Relaxed surfaces of BeZnTe2 (I-42d)

Miller indices refer to the conventional cell with roughly a = 5.9 Å, c = 11.6 Å. A slab's termination, or an adsorbate's site, needn't be the most stable one. Unless it was free, the lattice is the bulk crystal's, which may come from another functional.

A (110) slab (6 Be, 12 Te and 6 Zn atoms), relaxed in r2SCAN+rVV10:
24
Lattice="7.1475 0 0 -2.324 6.7591 0 0 0 24.8558" pbc="T T F"
Te 0.096 2.624 6.934
Te 2.301 5.853 7.171
Zn 6.88 0.208 7.734
Be 2.125 3.545 7.74
Te 3.613 2.411 9.208
Zn -1.052 3.309 9.198
Be 1.321 6.71 9.243
Te -0.995 5.928 9.471
Te 2.559 5.967 11.26
Te 0.026 2.4 11.449
Zn 2.485 3.341 11.416
Be -2.251 6.704 11.436
Be -1.089 3.324 13.42
Te -1.136 5.78 13.407
Zn 1.323 6.721 13.44
Te 3.721 2.587 13.596
Te 0.167 2.549 15.385
Be 2.482 3.331 15.612
Te 2.451 5.791 15.648
Zn -2.214 6.689 15.658
Be 3.287 0.166 17.116
Zn 5.718 3.588 17.122
Te 3.463 2.473 17.685
Te -1.066 6.004 17.922
